Relaxed structures: P63mc AlN(10-10) on R-3m NiCl2(0001)

2 cells of AlN(10-10) on 3 of NiCl2(0001), with [1-213] along [01-10]; the film is strained by +4.0% and −3.8% in the plane and +0.3% along its normal. The learned potential PET-MAD placed the film on the substrate, for up to three pairs of terminations. DFT then relaxed up to 6 Å on each side of the interface, with the rest of the substrate held and the rest of the film rigid, and the same atoms of each slab alone.

The interface (28 Al, 24 Cl, 28 N and 12 Ni atoms), relaxed in r2SCAN+rVV10:
92
Lattice="0 5.9685 0 -5.1689 -2.9843 0 0 0 53.76" pbc="T T F"
Cl -1.723 -0.995 7.078
Cl -3.446 1.99 7.078
Cl 0 1.989 7.078
Ni -3.446 0 8.397
Ni 0 0 8.397
Ni -1.723 2.984 8.397
Cl -3.446 -1.99 9.716
Cl -1.723 0.995 9.716
Cl 0 3.979 9.716
Cl -3.446 0 12.777
Cl 0 0 12.777
Cl -1.723 2.984 12.777
Ni -3.446 -1.99 14.096
Ni -1.723 0.995 14.096
Ni 0 3.979 14.096
Cl -1.723 -0.995 15.415
Cl -3.446 1.99 15.415
Cl 0 1.99 15.415
Cl -3.446 -1.99 18.475
Cl -1.723 0.995 18.475
Cl 0 3.979 18.475
Ni -1.723 -0.995 19.794
Ni -3.446 1.99 19.794
Ni 0 1.99 19.794
Cl -3.446 0 21.113
Cl 0 0 21.113
Cl -1.723 2.984 21.113
Cl -3.456 1.994 24.188
Cl -0.003 1.992 24.184
Cl -1.706 4.964 24.179
Ni -3.432 -0.003 25.482
Ni -0.007 0.009 25.513
Ni -1.727 2.977 25.506
Cl -3.432 -1.973 26.81
Cl -1.729 0.98 26.814
Cl -0.004 3.974 26.867
N -5.112 -1.976 29.711
N -2.525 2.501 29.71
Al -4.238 -0.458 29.89
Al -1.644 4.015 29.887
N -2.53 -0.494 30.546
Al -1.566 1.179 30.494
Al -4.149 2.672 30.493
N -5.114 0.999 30.564
N -3.837 3.209 32.349
Al -2.882 -1.105 32.382
N -1.254 1.715 32.35
Al -0.298 3.372 32.386
N -3.836 0.225 33.274
Al -0.284 0.41 33.257
Al -2.869 1.902 33.257
N -1.253 4.703 33.274
N -5.131 -2.017 35.041
N -2.547 2.46 35.041
Al -4.168 -0.347 35.051
Al -1.583 4.129 35.051
N -2.547 -0.524 35.975
N -5.131 0.968 35.975
Al -1.583 1.145 35.965
Al -4.168 2.637 35.965
Al -2.876 -1.093 37.746
N -1.255 1.714 37.735
N -3.839 3.206 37.735
Al -0.291 3.383 37.746
N -3.839 0.222 38.669
Al -0.291 0.399 38.659
Al -2.875 1.891 38.659
N -1.255 4.698 38.669
N -5.131 -2.017 40.43
Al -4.168 -0.347 40.44
N -2.547 2.46 40.43
Al -1.583 4.129 40.44
N -2.547 -0.524 41.363
N -5.131 0.968 41.363
Al -1.583 1.145 41.353
Al -4.168 2.637 41.353
Al -2.869 -1.081 43.141
N -1.25 1.721 43.129
N -3.835 3.213 43.129
Al -0.284 3.395 43.141
N -3.838 0.225 44.049
Al -0.299 0.385 44.006
Al -2.884 1.877 44.006
N -1.253 4.701 44.049
N -5.113 -1.985 45.843
N -2.528 2.491 45.843
Al -4.149 -0.313 45.908
Al -1.565 4.163 45.908
Al -1.651 1.028 46.489
Al -4.235 2.52 46.489
N -2.525 -0.484 46.685
N -5.109 1.008 46.685

The strained slab of P63mc AlN(10-10) alone (28 Al and 28 N atoms), relaxed in r2SCAN+rVV10:
56
Lattice="0 5.9685 0 -5.1689 -2.9843 0 0 0 30.24" pbc="T T F"
N -5.11 -1.981 6.619
N -2.526 2.495 6.619
Al -4.238 -0.471 6.827
Al -1.654 4.005 6.827
Al -1.564 1.177 7.402
Al -4.149 2.669 7.402
N -2.53 -0.496 7.477
N -5.114 0.996 7.477
Al -2.882 -1.106 9.307
N -1.253 1.715 9.265
N -3.838 3.207 9.265
Al -0.298 3.37 9.307
N -3.836 0.226 10.194
Al -0.284 0.41 10.173
Al -2.868 1.902 10.173
N -1.252 4.702 10.194
N -5.131 -2.017 11.959
Al -4.167 -0.348 11.969
N -2.547 2.459 11.959
Al -1.583 4.128 11.969
N -2.546 -0.525 12.893
N -5.131 0.967 12.893
Al -1.583 1.144 12.883
Al -4.167 2.637 12.883
Al -2.875 -1.094 14.664
N -1.254 1.713 14.653
N -3.839 3.205 14.653
Al -0.291 3.382 14.664
N -3.839 0.221 15.587
Al -0.291 0.398 15.577
Al -2.875 1.89 15.577
N -1.254 4.697 15.587
N -5.131 -2.017 17.348
N -2.547 2.459 17.348
Al -4.167 -0.348 17.358
Al -1.583 4.128 17.358
N -2.546 -0.525 18.282
N -5.131 0.967 18.282
Al -1.583 1.144 18.271
Al -4.167 2.637 18.271
N -1.25 1.72 20.047
N -3.834 3.213 20.047
Al -2.868 -1.082 20.059
Al -0.284 3.394 20.059
Al -0.299 0.384 20.924
Al -2.883 1.876 20.924
N -3.837 0.224 20.967
N -1.253 4.7 20.967
N -5.112 -1.986 22.762
Al -4.149 -0.314 22.826
N -2.528 2.49 22.762
Al -1.564 4.162 22.826
Al -1.65 1.027 23.407
Al -4.235 2.519 23.407
N -2.525 -0.485 23.604
N -5.109 1.007 23.604
